Relaxed structures: Cmcm ZrGe2(010) on P-421m AgYTe2(100)

7 cells of ZrGe2(010) on 3 of AgYTe2(100), with [201] along [01-1]; the film is strained by +2.3% and −3.5% in the plane and +0.6% along its normal. The learned potential PET-MAD placed the film on the substrate, for up to three pairs of terminations. DFT then relaxed up to 6 Å on each side of the interface, with the rest of the substrate held and the rest of the film rigid, and the same atoms of each slab alone.

The interface (21 Ag, 56 Ge, 42 Te, 21 Y and 28 Zr atoms), relaxed in r2SCAN+rVV10:
168
Lattice="4.6337 7.1244 0 -9.2674 7.1244 0 0 0 53.76" pbc="T T F"
Te -1.112 2.335 7.26
Te -5.745 9.46 7.26
Te -1.112 9.46 7.26
Y -3.441 3.375 8.853
Y 1.193 3.375 8.853
Y -3.441 10.5 8.853
Ag -0.832 0.658 9.38
Ag -5.466 7.782 9.38
Ag -0.832 7.782 9.38
Te -5.755 5.102 10.195
Te -1.122 5.102 10.195
Te -5.755 12.227 10.195
Te -7.971 8.648 11.153
Te -3.337 8.648 11.153
Te 1.296 8.648 11.153
Ag -4.678 3.663 12.512
Ag -0.044 3.663 12.512
Y -5.608 7.074 12.51
Y -0.974 7.074 12.51
Y 3.659 7.074 12.51
Ag -4.678 10.788 12.512
Te -3.31 5.682 13.939
Te 1.324 5.682 13.939
Te -3.31 12.807 13.939
Te -1.324 2.12 14.617
Te -5.958 9.245 14.617
Te -1.324 9.245 14.617
Ag 0 0 16.059
Y -3.696 3.562 16.059
Y 0.937 3.562 16.059
Ag -4.634 7.124 16.059
Ag 0 7.124 16.059
Y -3.696 10.687 16.059
Te -5.958 5.004 17.501
Te -1.324 5.004 17.501
Te -5.958 12.129 17.501
Te -7.944 8.566 18.179
Te -3.31 8.566 18.179
Te 1.324 8.566 18.179
Ag -4.634 3.562 19.621
Ag 0 3.562 19.621
Y -5.571 7.124 19.621
Y -0.937 7.124 19.621
Y 3.696 7.124 19.621
Ag -4.634 10.687 19.621
Te -3.31 5.682 21.063
Te 1.324 5.682 21.063
Te -3.31 12.807 21.063
Te -1.324 2.12 21.741
Te -5.958 9.245 21.741
Te -1.324 9.245 21.741
Ag 0 0 23.183
Y -3.696 3.562 23.183
Y 0.937 3.562 23.183
Ag -4.634 7.124 23.183
Ag 0 7.124 23.183
Y -3.696 10.687 23.183
Te -5.958 5.004 24.625
Te -1.324 5.004 24.625
Te -5.958 12.129 24.625
Te -7.944 8.566 25.303
Te -3.31 8.566 25.303
Te 1.324 8.566 25.303
Ag -4.43 10.842 26.611
Ag -4.557 3.573 26.72
Y -5.563 7.094 26.734
Y 3.666 7.136 26.724
Ag 0.045 3.61 26.812
Y -0.967 7.087 26.753
Te -3.331 5.656 28.155
Te -3.33 12.922 28.182
Te 1.298 5.798 28.281
Te -5.873 9.435 28.669
Te -1.3 9.242 28.886
Te -1.043 2.016 29.005
Y -3.512 3.449 30.205
Y -3.572 10.743 30.21
Y 1.196 3.591 30.37
Ag 0.133 7.533 30.622
Ag -8.417 7.663 30.865
Ag -5.691 8.367 31.219
Te -1.19 5.149 31.334
Te -5.827 5.492 31.317
Te 3.491 5.417 31.592
Ge 1.443 8.601 32.566
Ge -3.659 9.342 32.789
Zr -0.617 0.749 33.545
Zr 0.947 5.998 33.498
Zr -4.443 6.918 33.643
Zr -1.073 8.937 33.646
Zr -6.222 10.053 33.598
Zr -3.162 11.954 33.624
Zr -2.424 3.8 33.742
Ge 0.272 3.316 33.887
Ge -7.108 7.468 33.896
Ge -5.083 4.318 34.289
Ge -1.771 6.436 34.255
Ge -5.739 12.523 34.596
Ge 2.348 7.149 35.724
Ge -2.837 8.044 35.822
Ge -8.051 8.949 35.779
Ge 0.629 9.833 35.843
Ge -4.573 10.771 35.797
Ge -0.686 4.824 35.864
Ge -6.131 5.936 35.885
Zr -1.382 2.341 36.716
Zr 1.927 4.383 36.719
Zr -3.415 5.387 36.708
Zr -0.193 7.392 36.733
Zr -5.451 8.412 36.722
Zr -4.114 13.512 36.717
Zr -2.013 10.482 36.751
Ge -0.436 0.799 38.907
Ge 0.229 3.346 38.874
Ge -2.422 3.852 38.907
Ge -5.067 4.364 38.874
Ge 0.888 5.888 38.907
Ge -1.757 6.399 38.874
Ge -4.408 6.906 38.907
Ge -7.053 7.417 38.874
Ge 1.553 8.435 38.874
Ge -1.098 8.941 38.907
Ge -3.743 9.453 38.874
Ge -6.394 9.959 38.907
Ge -3.084 11.994 38.907
Ge -5.729 12.506 38.874
Zr -0.767 4.872 41.079
Zr -6.063 5.89 41.079
Zr 2.543 6.908 41.079
Zr -2.753 7.926 41.079
Zr -8.049 8.943 41.079
Zr 0.557 9.961 41.079
Zr -4.739 10.979 41.079
Ge -1.429 2.326 41.812
Ge 1.881 4.362 41.812
Ge -3.415 5.38 41.812
Ge -0.105 7.415 41.812
Ge -5.401 8.433 41.812
Ge -2.091 10.469 41.812
Ge -4.077 13.522 41.812
Ge -0.438 0.798 43.665
Ge -2.424 3.852 43.665
Ge 0.886 5.887 43.665
Ge -4.41 6.905 43.665
Ge -1.1 8.941 43.665
Ge -6.396 9.959 43.665
Ge -3.086 11.994 43.665
Zr 0.225 3.343 44.176
Zr -5.071 4.361 44.176
Zr -1.761 6.397 44.176
Zr -7.056 7.414 44.176
Zr 1.549 8.432 44.176
Zr -3.747 9.45 44.176
Zr -5.732 12.503 44.176
Ge -1.428 2.328 46.447
Ge 1.881 4.363 46.447
Ge -3.414 5.381 46.447
Ge -0.104 7.417 46.447
Ge -5.4 8.434 46.447
Ge -2.09 10.47 46.447
Ge -4.076 13.523 46.447
Ge -0.768 4.875 46.522
Ge -6.064 5.893 46.522
Ge 2.541 6.91 46.522
Ge -2.754 7.928 46.522
Ge -8.05 8.946 46.522
Ge 0.556 9.964 46.522
Ge -4.74 10.981 46.522

The strained slab of Cmcm ZrGe2(010) alone (56 Ge and 28 Zr atoms), relaxed in r2SCAN+rVV10:
84
Lattice="4.6337 7.1244 0 -9.2674 7.1244 0 0 0 25.92" pbc="T T F"
Ge 0.247 3.345 6.517
Ge -5.049 4.362 6.517
Ge -1.739 6.398 6.517
Ge -7.035 7.416 6.517
Ge 1.571 8.433 6.517
Ge -3.725 9.451 6.517
Ge -5.71 12.505 6.517
Zr -0.415 0.8 6.602
Zr -2.401 3.854 6.602
Zr 0.909 5.889 6.602
Zr -4.387 6.907 6.602
Zr -1.077 8.942 6.602
Zr -6.372 9.96 6.602
Zr -3.063 11.996 6.602
Ge -0.746 4.872 8.666
Ge -6.041 5.89 8.666
Ge 2.564 6.908 8.666
Ge -2.731 7.925 8.666
Ge -8.027 8.943 8.666
Ge 0.578 9.961 8.666
Ge -4.717 10.979 8.666
Zr -1.407 2.328 9.521
Zr 1.903 4.363 9.521
Zr -3.393 5.381 9.521
Zr -0.083 7.417 9.521
Zr -5.379 8.434 9.521
Zr -2.069 10.47 9.521
Zr -4.055 13.523 9.521
Ge -0.416 0.799 11.706
Ge 0.249 3.346 11.674
Ge -2.402 3.853 11.706
Ge -5.047 4.364 11.674
Ge 0.908 5.888 11.706
Ge -1.737 6.4 11.674
Ge -4.388 6.906 11.706
Ge -7.033 7.418 11.674
Ge 1.572 8.435 11.674
Ge -1.078 8.941 11.706
Ge -3.723 9.453 11.674
Ge -6.374 9.959 11.706
Ge -3.064 11.995 11.706
Ge -5.709 12.506 11.674
Zr -0.747 4.872 13.879
Zr -6.043 5.89 13.879
Zr 2.563 6.908 13.879
Zr -2.733 7.926 13.879
Zr -8.029 8.944 13.879
Zr 0.577 9.961 13.879
Zr -4.719 10.979 13.879
Ge -1.409 2.327 14.612
Ge 1.901 4.362 14.612
Ge -3.395 5.38 14.612
Ge -0.085 7.415 14.612
Ge -5.381 8.433 14.612
Ge -2.071 10.469 14.612
Ge -4.057 13.522 14.612
Ge -0.418 0.799 16.465
Ge -2.404 3.852 16.465
Ge 0.906 5.888 16.465
Ge -4.39 6.906 16.465
Ge -1.08 8.941 16.465
Ge -6.376 9.959 16.465
Ge -3.066 11.994 16.465
Zr 0.245 3.344 16.976
Zr -5.051 4.361 16.976
Zr -1.741 6.397 16.976
Zr -7.037 7.415 16.976
Zr 1.569 8.432 16.976
Zr -3.727 9.45 16.976
Zr -5.713 12.504 16.976
Ge -1.408 2.328 19.247
Ge 1.901 4.364 19.247
Ge -3.394 5.381 19.247
Ge -0.085 7.417 19.247
Ge -5.38 8.434 19.247
Ge -2.071 10.47 19.247
Ge -4.056 13.523 19.247
Ge -0.748 4.875 19.321
Ge -6.044 5.893 19.321
Ge 2.561 6.91 19.321
Ge -2.734 7.928 19.321
Ge -8.03 8.946 19.321
Ge 0.575 9.964 19.321
Ge -4.72 10.982 19.321

The interface (21 Ag, 56 Ge, 42 Te, 21 Y and 28 Zr atoms), relaxed in r2SCAN+rVV10:
168
Lattice="4.6337 7.1244 0 -9.2674 7.1244 0 0 0 53.76" pbc="T T F"
Te -1.112 2.335 7.201
Te -5.745 9.46 7.201
Te -1.112 9.46 7.201
Y -3.441 3.375 8.793
Y 1.193 3.375 8.793
Y -3.441 10.5 8.793
Ag -0.832 0.658 9.321
Ag -5.466 7.782 9.321
Ag -0.832 7.782 9.321
Te -5.755 5.102 10.136
Te -1.122 5.102 10.136
Te -5.755 12.227 10.136
Te -7.971 8.648 11.094
Te -3.337 8.648 11.094
Te 1.296 8.648 11.094
Ag -4.678 3.663 12.452
Ag -0.044 3.663 12.452
Y -5.608 7.074 12.451
Y -0.974 7.074 12.451
Y 3.659 7.074 12.451
Ag -4.678 10.788 12.452
Te -3.31 5.682 13.879
Te 1.324 5.682 13.879
Te -3.31 12.807 13.879
Te -1.324 2.12 14.557
Te -5.958 9.245 14.557
Te -1.324 9.245 14.557
Ag 0 0 15.999
Y -3.696 3.562 15.999
Y 0.937 3.562 15.999
Ag -4.634 7.124 15.999
Ag 0 7.124 15.999
Y -3.696 10.687 15.999
Te -5.958 5.004 17.441
Te -1.324 5.004 17.441
Te -5.958 12.129 17.441
Te -7.944 8.566 18.12
Te -3.31 8.566 18.12
Te 1.324 8.566 18.12
Ag -4.634 3.562 19.562
Ag 0 3.562 19.562
Y -5.571 7.124 19.562
Y -0.937 7.124 19.562
Y 3.696 7.124 19.562
Ag -4.634 10.687 19.562
Te -3.31 5.682 21.004
Te 1.324 5.682 21.004
Te -3.31 12.807 21.004
Te -1.324 2.12 21.682
Te -5.958 9.245 21.682
Te -1.324 9.245 21.682
Ag 0 0 23.124
Y -3.696 3.562 23.124
Y 0.937 3.562 23.124
Ag -4.634 7.124 23.124
Ag 0 7.124 23.124
Y -3.696 10.687 23.124
Te -5.958 5.004 24.566
Te -1.324 5.004 24.566
Te -5.958 12.129 24.566
Te -7.944 8.566 25.244
Te -3.31 8.566 25.244
Te 1.324 8.566 25.244
Ag 0.167 3.634 26.489
Ag -4.813 10.515 26.635
Ag -4.615 3.637 26.699
Y -5.606 7.086 26.708
Y 3.671 7.119 26.715
Y -0.947 7.152 26.719
Te -3.296 12.574 27.918
Te 1.315 5.666 27.986
Te -3.311 5.835 28.334
Te -1.199 2.415 28.8
Te -6.021 9.163 28.92
Te -1.007 9.291 28.898
Ag -8.407 7.701 29.547
Y -3.56 10.271 30.258
Y 1.252 3.785 30.42
Y -3.475 3.668 30.491
Te -5.461 12.679 30.845
Ag -3.213 6.96 30.951
Te -0.038 6.494 31.239
Ag -1.442 1.25 31.336
Te -6.106 5.173 31.325
Ge -3.87 8.635 32.734
Ge -1.927 5.348 32.795
Ge 0.257 2.428 32.934
Ge -0.431 10.474 33.177
Ge -5.784 11.574 33.213
Ge 1.452 7.529 33.251
Ge -7.136 6.557 33.478
Zr -2.411 2.914 33.868
Zr 0.768 4.943 33.931
Zr -4.478 6.04 33.88
Zr 4.133 6.972 33.92
Zr -1.273 7.952 33.867
Zr -6.419 9.07 33.923
Zr -3.093 11.066 33.959
Ge -0.825 3.948 36.05
Ge -2.8 7.004 36.043
Ge -1.511 1.398 36.081
Ge 1.822 3.425 36.103
Ge -3.458 4.469 36.059
Ge -6.098 4.966 36.088
Ge 2.474 5.968 36.075
Ge -0.186 6.507 36.087
Ge -5.442 7.516 36.107
Ge -8.103 8.012 36.071
Ge 0.469 9.043 36.051
Ge -2.165 9.538 36.103
Ge -4.806 10.059 36.07
Ge -4.143 12.587 36.128
Zr 0.164 2.418 38.273
Zr -1.822 5.471 38.273
Zr -7.118 6.489 38.273
Zr 1.488 7.507 38.273
Zr -3.808 8.525 38.273
Zr -0.498 10.56 38.273
Zr -5.794 11.578 38.273
Ge -2.484 2.925 39.006
Ge 0.825 4.961 39.006
Ge -4.47 5.979 39.006
Ge 4.135 6.997 39.006
Ge -1.16 8.014 39.006
Ge -6.456 9.032 39.006
Ge -3.146 11.068 39.006
Ge -1.487 1.402 40.774
Ge 1.823 3.437 40.774
Ge -3.473 4.455 40.774
Ge -0.163 6.491 40.774
Ge -5.459 7.508 40.774
Ge -2.149 9.544 40.774
Ge -4.135 12.597 40.774
Zr -0.825 3.946 41.51
Zr -6.121 4.963 41.51
Zr 2.485 5.981 41.51
Zr -2.811 6.999 41.51
Zr -8.107 8.017 41.51
Zr 0.499 9.035 41.51
Zr -4.797 10.052 41.51
Ge 0.167 2.417 43.736
Ge -2.483 2.929 43.676
Ge 0.827 4.965 43.676
Ge -1.819 5.47 43.736
Ge -4.469 5.983 43.676
Ge -7.115 6.488 43.736
Ge 4.137 7 43.676
Ge 1.491 7.506 43.736
Ge -1.159 8.018 43.676
Ge -3.805 8.523 43.736
Ge -6.455 9.036 43.676
Ge -0.495 10.559 43.736
Ge -3.145 11.072 43.676
Ge -5.791 11.577 43.736
Zr -1.492 1.401 45.863
Zr 1.817 3.437 45.863
Zr -3.478 4.454 45.863
Zr -0.169 6.49 45.863
Zr -5.464 7.508 45.863
Zr -2.154 9.543 45.863
Zr -4.14 12.596 45.863
Ge -0.827 3.946 46.605
Ge -6.122 4.964 46.605
Ge 2.483 5.982 46.605
Ge -2.812 6.999 46.605
Ge -8.108 8.017 46.605
Ge 0.497 9.035 46.605
Ge -4.798 10.053 46.605

The strained slab of Cmcm ZrGe2(010) alone (56 Ge and 28 Zr atoms), relaxed in r2SCAN+rVV10:
84
Lattice="4.6337 7.1244 0 -9.2674 7.1244 0 0 0 26.88" pbc="T T F"
Ge 0.156 2.426 6.887
Ge -1.83 5.478 6.888
Ge -7.126 6.497 6.887
Ge 1.48 7.514 6.884
Ge -3.815 8.532 6.888
Ge -0.506 10.568 6.884
Ge -5.802 11.585 6.885
Zr -2.492 2.934 7.514
Zr 0.818 4.971 7.514
Zr -4.476 5.987 7.514
Zr 4.128 7.005 7.513
Zr -1.168 8.023 7.513
Zr -6.465 9.042 7.514
Zr -3.154 11.077 7.513
Ge -1.499 1.408 9.713
Ge 1.812 3.443 9.713
Ge -0.836 3.953 9.678
Ge -3.484 4.462 9.713
Ge -6.132 4.97 9.678
Ge 2.473 5.988 9.677
Ge -0.173 6.498 9.713
Ge -2.822 7.005 9.678
Ge -5.47 7.515 9.713
Ge -8.118 8.024 9.678
Ge 0.488 9.043 9.677
Ge -2.161 9.55 9.713
Ge -4.807 10.06 9.678
Ge -4.145 12.604 9.713
Zr 0.156 2.426 11.882
Zr -1.83 5.479 11.882
Zr -7.125 6.497 11.882
Zr 1.48 7.515 11.882
Zr -3.815 8.532 11.882
Zr -0.506 10.568 11.882
Zr -5.801 11.586 11.882
Ge -2.492 2.933 12.615
Ge 0.818 4.969 12.615
Ge -4.478 5.987 12.615
Ge 4.128 7.004 12.615
Ge -1.168 8.022 12.615
Ge -6.463 9.04 12.615
Ge -3.154 11.075 12.615
Ge -1.495 1.409 14.383
Ge 1.815 3.445 14.383
Ge -3.481 4.463 14.383
Ge -0.171 6.498 14.383
Ge -5.466 7.516 14.383
Ge -2.157 9.552 14.383
Ge -4.143 12.605 14.383
Zr -0.833 3.953 15.118
Zr -6.128 4.971 15.118
Zr 2.477 5.989 15.118
Zr -2.818 7.007 15.118
Zr -8.114 8.024 15.118
Zr 0.491 9.042 15.118
Zr -4.804 10.06 15.118
Ge 0.16 2.425 17.345
Ge -2.49 2.937 17.285
Ge 0.82 4.973 17.285
Ge -1.826 5.478 17.345
Ge -4.476 5.99 17.285
Ge -7.122 6.496 17.345
Ge 4.129 7.008 17.285
Ge 1.484 7.513 17.345
Ge -1.166 8.026 17.285
Ge -3.812 8.531 17.345
Ge -6.462 9.044 17.285
Ge -0.502 10.567 17.345
Ge -3.152 11.079 17.285
Ge -5.798 11.585 17.345
Zr -1.5 1.409 19.472
Zr 1.81 3.444 19.472
Zr -3.486 4.462 19.472
Zr -0.176 6.497 19.472
Zr -5.471 7.515 19.472
Zr -2.162 9.551 19.472
Zr -4.148 12.604 19.472
Ge -0.834 3.954 20.214
Ge -6.13 4.971 20.214
Ge 2.476 5.989 20.214
Ge -2.82 7.007 20.214
Ge -8.116 8.025 20.214
Ge 0.49 9.043 20.214
Ge -4.806 10.06 20.214

The interface (21 Ag, 56 Ge, 42 Te, 21 Y and 28 Zr atoms), relaxed in r2SCAN+rVV10:
168
Lattice="4.6337 7.1244 0 -9.2674 7.1244 0 0 0 51.84" pbc="T T F"
Te -1.112 2.335 6.571
Te -5.745 9.46 6.571
Te -1.112 9.46 6.571
Y -3.441 3.375 8.163
Y 1.193 3.375 8.163
Y -3.441 10.5 8.163
Ag -0.832 0.658 8.691
Ag -5.466 7.782 8.691
Ag -0.832 7.782 8.691
Te -5.755 5.102 9.506
Te -1.122 5.102 9.506
Te -5.755 12.227 9.506
Te -7.971 8.648 10.464
Te -3.337 8.648 10.464
Te 1.296 8.648 10.464
Ag -4.678 3.663 11.822
Ag -0.044 3.663 11.822
Y -5.608 7.074 11.821
Y -0.974 7.074 11.821
Y 3.659 7.074 11.821
Ag -4.678 10.788 11.822
Te -3.31 5.682 13.249
Te 1.324 5.682 13.249
Te -3.31 12.807 13.249
Te -1.324 2.12 13.927
Te -5.958 9.245 13.927
Te -1.324 9.245 13.927
Ag 0 0 15.369
Y -3.696 3.562 15.369
Y 0.937 3.562 15.369
Ag -4.634 7.124 15.369
Ag 0 7.124 15.369
Y -3.696 10.687 15.369
Te -5.958 5.004 16.811
Te -1.324 5.004 16.811
Te -5.958 12.129 16.811
Te -7.944 8.566 17.49
Te -3.31 8.566 17.49
Te 1.324 8.566 17.49
Ag -4.634 3.562 18.932
Ag 0 3.562 18.932
Y -5.571 7.124 18.932
Y -0.937 7.124 18.932
Y 3.696 7.124 18.932
Ag -4.634 10.687 18.932
Te -3.31 5.682 20.374
Te 1.324 5.682 20.374
Te -3.31 12.807 20.374
Te -1.324 2.12 21.052
Te -5.958 9.245 21.052
Te -1.324 9.245 21.052
Ag 0 0 22.494
Y -3.696 3.562 22.494
Y 0.937 3.562 22.494
Ag -4.634 7.124 22.494
Ag 0 7.124 22.494
Y -3.696 10.687 22.494
Te -5.958 5.004 23.936
Te -1.324 5.004 23.936
Te -5.958 12.129 23.936
Te -7.944 8.566 24.614
Te -3.31 8.566 24.614
Te 1.324 8.566 24.614
Ag -0.224 3.361 25.877
Ag -4.674 10.618 25.999
Ag -0.006 10.659 26.023
Y -5.577 7.122 26.1
Y -0.987 7.123 26.138
Y 3.654 7.124 26.074
Te 1.331 5.384 27.191
Te -3.347 12.75 27.404
Te -3.339 5.618 27.513
Te -1.107 2.24 28.281
Te -5.501 9.238 28.395
Te -1.107 9.294 28.403
Ag 1.139 7.744 28.681
Ag -8.524 7.491 29.676
Y 1.402 3.407 29.762
Ag -3.27 7.916 29.835
Y -3.401 3.671 30.013
Y -3.714 11.206 30.114
Te 2.916 5.999 30.221
Te -5.85 5.775 30.321
Te -0.812 5.493 30.385
Ge 0.765 1.189 32.282
Ge -1.879 1.75 32.376
Ge 0.092 9.367 32.399
Ge -3.276 7.34 32.45
Ge -2.523 9.806 32.527
Ge -5.182 10.338 32.523
Ge 1.503 3.712 32.671
Ge -1.307 4.213 32.703
Ge -3.828 4.795 32.7
Ge 2.135 6.237 32.726
Ge -0.662 6.94 32.692
Ge -5.891 7.879 32.719
Ge -4.476 12.887 32.708
Ge -6.582 5.208 32.758
Zr 1.192 7.858 34.723
Zr -0.113 2.733 34.757
Zr -2.154 5.832 34.824
Zr -7.451 6.835 34.827
Zr -4.098 8.84 34.811
Zr -0.797 10.871 34.797
Zr -6.103 11.893 34.827
Ge -2.77 3.26 35.473
Ge 0.51 5.298 35.507
Ge -4.796 6.31 35.495
Ge 3.815 7.337 35.489
Ge -1.453 8.351 35.505
Ge -6.754 9.351 35.479
Ge -3.457 11.389 35.475
Ge -1.809 1.724 37.276
Ge 1.501 3.76 37.276
Ge -3.795 4.777 37.276
Ge -0.485 6.813 37.276
Ge -5.781 7.83 37.276
Ge -2.471 9.866 37.276
Ge -4.457 12.919 37.276
Zr -1.147 4.268 38.012
Zr -6.443 5.285 38.012
Zr 2.163 6.303 38.012
Zr -3.133 7.321 38.012
Zr -8.429 8.339 38.012
Zr 0.177 9.357 38.012
Zr -5.119 10.374 38.012
Ge -0.158 2.738 40.216
Ge -2.803 3.249 40.184
Ge 0.506 5.285 40.184
Ge -2.144 5.791 40.216
Ge -4.789 6.303 40.184
Ge -7.44 6.809 40.216
Ge 3.816 7.321 40.184
Ge 1.166 7.827 40.216
Ge -1.479 8.338 40.184
Ge -4.13 8.845 40.216
Ge -6.775 9.356 40.184
Ge -0.82 10.88 40.216
Ge -3.465 11.392 40.184
Ge -6.116 11.898 40.216
Zr -1.814 1.723 42.355
Zr 1.496 3.759 42.355
Zr -3.8 4.776 42.355
Zr -0.49 6.812 42.355
Zr -5.786 7.83 42.355
Zr -2.476 9.865 42.355
Zr -4.462 12.918 42.355
Ge -1.151 4.266 43.178
Ge -6.447 5.284 43.178
Ge 2.159 6.302 43.178
Ge -3.137 7.32 43.178
Ge -8.433 8.338 43.178
Ge 0.173 9.355 43.178
Ge -5.123 10.373 43.178
Zr -2.807 3.248 45.189
Zr 0.503 5.284 45.189
Zr -4.793 6.302 45.189
Zr 3.813 7.319 45.189
Zr -1.483 8.337 45.189
Zr -6.779 9.355 45.189
Zr -3.469 11.39 45.189
Ge -0.158 2.739 45.29
Ge -2.144 5.792 45.29
Ge -7.439 6.81 45.29
Ge 1.166 7.827 45.29
Ge -4.13 8.845 45.29
Ge -0.82 10.881 45.29
Ge -6.116 11.899 45.29

The strained slab of Cmcm ZrGe2(010) alone (56 Ge and 28 Zr atoms), relaxed in r2SCAN+rVV10:
84
Lattice="4.6337 7.1244 0 -9.2674 7.1244 0 0 0 25.92" pbc="T T F"
Ge -1.146 4.278 6.465
Ge -6.442 5.295 6.465
Ge 2.164 6.313 6.465
Ge -3.132 7.331 6.465
Ge -8.428 8.349 6.465
Ge 0.178 9.367 6.465
Ge -5.118 10.384 6.465
Ge -1.808 1.733 6.708
Ge 1.502 3.768 6.708
Ge -3.794 4.786 6.708
Ge -0.484 6.822 6.708
Ge -5.779 7.84 6.708
Ge -2.47 9.875 6.708
Ge -4.456 12.928 6.708
Zr -0.153 2.751 8.942
Zr -2.138 5.804 8.942
Zr -7.434 6.822 8.942
Zr 1.171 7.84 8.942
Zr -4.124 8.857 8.942
Zr -0.815 10.893 8.942
Zr -6.11 11.911 8.942
Ge -2.8 3.26 9.464
Ge 0.509 5.295 9.464
Ge -4.786 6.313 9.464
Ge 3.819 7.331 9.464
Ge -1.477 8.349 9.464
Ge -6.772 9.367 9.464
Ge -3.462 11.402 9.464
Ge -1.807 1.734 11.307
Ge 1.502 3.77 11.307
Ge -3.793 4.787 11.307
Ge -0.483 6.823 11.307
Ge -5.779 7.841 11.307
Ge -2.469 9.876 11.307
Ge -4.455 12.93 11.307
Zr -1.145 4.278 12.043
Zr -6.441 5.296 12.043
Zr 2.165 6.314 12.043
Zr -3.131 7.331 12.043
Zr -8.427 8.349 12.043
Zr 0.179 9.367 12.043
Zr -5.117 10.385 12.043
Ge -0.156 2.748 14.247
Ge -2.801 3.26 14.215
Ge 0.508 5.295 14.215
Ge -2.142 5.801 14.247
Ge -4.787 6.313 14.215
Ge -7.438 6.819 14.247
Ge 3.818 7.331 14.215
Ge 1.168 7.837 14.247
Ge -1.478 8.349 14.215
Ge -4.128 8.855 14.247
Ge -6.773 9.366 14.215
Ge -0.818 10.89 14.247
Ge -3.463 11.402 14.215
Ge -6.114 11.908 14.247
Zr -1.812 1.733 16.386
Zr 1.498 3.769 16.386
Zr -3.798 4.787 16.386
Zr -0.488 6.822 16.386
Zr -5.784 7.84 16.386
Zr -2.474 9.875 16.386
Zr -4.46 12.929 16.386
Ge -1.149 4.277 17.209
Ge -6.445 5.295 17.209
Ge 2.161 6.312 17.209
Ge -3.135 7.33 17.209
Ge -8.431 8.348 17.209
Ge 0.175 9.366 17.209
Ge -5.121 10.383 17.209
Zr -2.805 3.259 19.22
Zr 0.505 5.294 19.22
Zr -4.791 6.312 19.22
Zr 3.815 7.33 19.22
Zr -1.481 8.347 19.22
Zr -6.777 9.365 19.22
Zr -3.467 11.401 19.22
Ge -0.156 2.749 19.321
Ge -2.142 5.802 19.321
Ge -7.438 6.82 19.321
Ge 1.168 7.838 19.321
Ge -4.128 8.855 19.321
Ge -0.818 10.891 19.321
Ge -6.114 11.909 19.321
